Relaxed crystal structures

Zr6AlC4 (Cmcm), relaxed in r2SCAN:
{"group": "Cmcm", "cell": {"a": 3.387, "b": 11.268, "c": 17.75}, "sites": [["Zr", "4a", 0, 0, 0], ["Zr", "4c", 0, 0.1442, 0.25], ["Zr", "8f", 0, 0.2744, 0.578], ["Zr", "8f", 0, 0.4627, 0.148], ["Al", "4c", 0, 0.8391, 0.25], ["C", "8f", 0, 0.0889, 0.1217], ["C", "8f", 0, 0.361, 0.0396]]}

YAl3C3 (P-31m), relaxed in r2SCAN:
{"group": "P-31m", "cell": {"a": 5.931, "c": 6.104}, "sites": [["Y", "2c", "1/3", "2/3", 0], ["Al", "6k", 0.3236, 0, 0.6417], ["C", "6k", 0.343, 0, 0.2846]]}

Lu8Al4C9 (P2/m), relaxed in r2SCAN:
{"group": "P2/m", "cell": {"a": 6.02, "b": 3.461, "c": 14.623, "beta": 90.02}, "sites": [["Lu", "2m", 0.3449, 0, 0.1021], ["Lu", "2n", 0.8163, 0.5, 0.1094], ["Lu", "2m", -0.0003, 0, 0.2864], ["Lu", "2n", 0.496, 0.5, 0.2879], ["Al", "2m", 0.6669, 0, 0.442], ["Al", "2n", 0.1657, 0.5, 0.4422], ["C", "1e", 0.5, 0.5, 0], ["C", "2m", 0.668, 0, 0.1992], ["C", "2n", 0.1637, 0.5, 0.1958], ["C", "2m", 0.3337, 0, 0.4109], ["C", "2n", 0.8332, 0.5, 0.4117]]}

Lu4Al2C5 (P2/m), relaxed in r2SCAN:
{"group": "P2/m", "cell": {"a": 6.044, "b": 3.472, "c": 15.004, "beta": 93.42}, "sites": [["Lu", "2m", 0.6064, 0, 0.117], ["Lu", "2n", 0.116, 0.5, 0.1192], ["Lu", "2m", 0.969, 0, 0.2924], ["Lu", "2n", 0.4714, 0.5, 0.2931], ["Al", "2m", 0.325, 0, 0.444], ["Al", "2n", 0.8254, 0.5, 0.4435], ["C", "2n", 0.4059, 0.5, 0.019], ["C", "2m", 0.2897, 0, 0.204], ["C", "2n", 0.7917, 0.5, 0.2055], ["C", "2m", 0.6528, 0, 0.413], ["C", "2n", 0.1544, 0.5, 0.414]]}

Y4Al2C5 (P2/m), relaxed in r2SCAN:
{"group": "P2/m", "cell": {"a": 6.177, "b": 3.549, "c": 15.473, "beta": 93.36}, "sites": [["Y", "2m", 0.6077, 0, 0.1181], ["Y", "2n", 0.116, 0.5, 0.1201], ["Y", "2m", 0.9697, 0, 0.2956], ["Y", "2n", 0.472, 0.5, 0.2958], ["Al", "2m", 0.3254, 0, 0.4465], ["Al", "2n", 0.8258, 0.5, 0.446], ["C", "2n", 0.4093, 0.5, 0.019], ["C", "2m", 0.2903, 0, 0.205], ["C", "2n", 0.792, 0.5, 0.2078], ["C", "2m", 0.6535, 0, 0.4164], ["C", "2n", 0.155, 0.5, 0.4173]]}

Lu4Al2C5 (P-1), relaxed in r2SCAN:
{"group": "P-1", "cell": {"a": 6.031, "b": 3.483, "c": 15.052, "alpha": 92.82, "beta": 92.58, "gamma": 89.69}, "sites": [["Lu", "2i", 0.2984, 0.9253, 0.1169], ["Lu", "2i", 0.7872, 0.4236, 0.1214], ["Lu", "2i", 0.9789, 0.9574, 0.2934], ["Lu", "2i", 0.4763, 0.4615, 0.2933], ["Al", "2i", 0.6606, 0.9896, 0.4439], ["Al", "2i", 0.1603, 0.4878, 0.4439], ["C", "2i", 0.4424, 0.3869, 0.023], ["C", "2i", 0.6355, 0.9392, 0.2056], ["C", "2i", 0.1301, 0.4404, 0.2055], ["C", "2i", 0.3239, 0.9803, 0.4134], ["C", "2i", 0.8233, 0.4821, 0.4141]]}
